Relaxed crystal structures

Sn3Ge (I-42d), relaxed in r2SCAN:
{"group": "I-42d", "cell": {"a": 6.362, "c": 12.652}, "sites": [["Ge", "4a", 0, 0, 0], ["Sn", "4b", 0, 0, 0.5], ["Sn", "8d", 0.2275, 0.25, 0.125]]}

CaSn3 (R-3m), relaxed in r2SCAN:
{"group": "R-3m", "cell": {"a": 4.508, "c": 43.317}, "sites": [["Ca", "6c", 0, 0, 0.0603], ["Sn", "6c", 0, 0, 0.3481], ["Sn", "6c", 0, 0, 0.227], ["Sn", "6c", 0, 0, 0.4669]]}

LiSn3 (R-3m), relaxed in r2SCAN:
{"group": "R-3m", "cell": {"a": 4.593, "c": 39.264}, "sites": [["Li", "6c", 0, 0, 0.3116], ["Sn", "6c", 0, 0, 0.3855], ["Sn", "6c", 0, 0, 0.0818], ["Sn", "6c", 0, 0, 0.1544]]}

MgSn3 (P3m1), relaxed in r2SCAN:
{"group": "P3m1", "cell": {"a": 4.683, "c": 20.565}, "sites": [["Sn", "1a", 0, 0, 0], ["Sn", "1b", "1/3", "2/3", 0.0466], ["Mg", "1b", "1/3", "2/3", 0.185], ["Sn", "1c", "2/3", "1/3", 0.2373], ["Mg", "1a", 0, 0, 0.2834], ["Mg", "1c", "2/3", "1/3", 0.3747], ["Sn", "1a", 0, 0, 0.4355], ["Sn", "1b", "1/3", "2/3", 0.4926], ["Sn", "1b", "1/3", "2/3", 0.6325], ["Sn", "1c", "2/3", "1/3", 0.6768], ["Sn", "1c", "2/3", "1/3", 0.8159], ["Sn", "1a", 0, 0, 0.861]]}

Sn3Si (I-42d), relaxed in r2SCAN:
{"group": "I-42d", "cell": {"a": 6.29, "c": 12.52}, "sites": [["Si", "4a", 0, 0, 0], ["Sn", "4b", 0, 0, 0.5], ["Sn", "8d", 0.2211, 0.25, 0.125]]}

LiSn3 (R-3m), relaxed in r2SCAN:
{"group": "R-3m", "cell": {"a": 4.554, "c": 40.569}, "sites": [["Li", "6c", 0, 0, 0.3162], ["Sn", "6c", 0, 0, 0.3884], ["Sn", "6c", 0, 0, 0.2482], ["Sn", "6c", 0, 0, 0.1787]]}

NbSn3 (P42/mnm), relaxed in PBEsol:
{"group": "P4_2/mnm", "cell": {"a": 7.089, "c": 7.963}, "sites": [["Nb", "4f", 0.3552, 0.3552, 0], ["Sn", "4c", 0, 0.5, 0], ["Sn", "8j", 0.1679, 0.1679, 0.2609]]}

MoSn3 (P42/mnm), relaxed in PBEsol:
{"group": "P4_2/mnm", "cell": {"a": 6.985, "c": 7.715}, "sites": [["Mo", "4f", 0.3448, 0.3448, 0], ["Sn", "4c", 0, 0.5, 0], ["Sn", "8j", 0.1571, 0.1571, 0.2629]]}

TiSn3 (P42/mnm), relaxed in PBEsol:
{"group": "P4_2/mnm", "cell": {"a": 7.036, "c": 7.851}, "sites": [["Ti", "4f", 0.3607, 0.3607, 0], ["Sn", "4c", 0, 0.5, 0], ["Sn", "8j", 0.1708, 0.1708, 0.2577]]}

HfSn3 (P42/mnm), relaxed in PBEsol:
{"group": "P4_2/mnm", "cell": {"a": 7.343, "c": 7.969}, "sites": [["Hf", "4f", 0.3593, 0.3593, 0], ["Sn", "4c", 0, 0.5, 0], ["Sn", "8j", 0.1738, 0.1738, 0.2612]]}

VSn3 (P42/mnm), relaxed in PBEsol:
{"group": "P4_2/mnm", "cell": {"a": 6.821, "c": 7.787}, "sites": [["V", "4f", 0.3578, 0.3578, 0], ["Sn", "4c", 0, 0.5, 0], ["Sn", "8j", 0.166, 0.166, 0.258]]}

VSn3 (P42/mnm), relaxed in r2SCAN:
{"group": "P4_2/mnm", "cell": {"a": 6.893, "c": 7.967}, "sites": [["V", "4f", 0.356, 0.356, 0], ["Sn", "4c", 0, 0.5, 0], ["Sn", "8j", 0.1657, 0.1657, 0.2588]]}

TiSn3 (P42/mnm), relaxed in r2SCAN:
{"group": "P4_2/mnm", "cell": {"a": 7.079, "c": 7.999}, "sites": [["Ti", "4f", 0.3596, 0.3596, 0], ["Sn", "4c", 0, 0.5, 0], ["Sn", "8j", 0.1708, 0.1708, 0.2582]]}
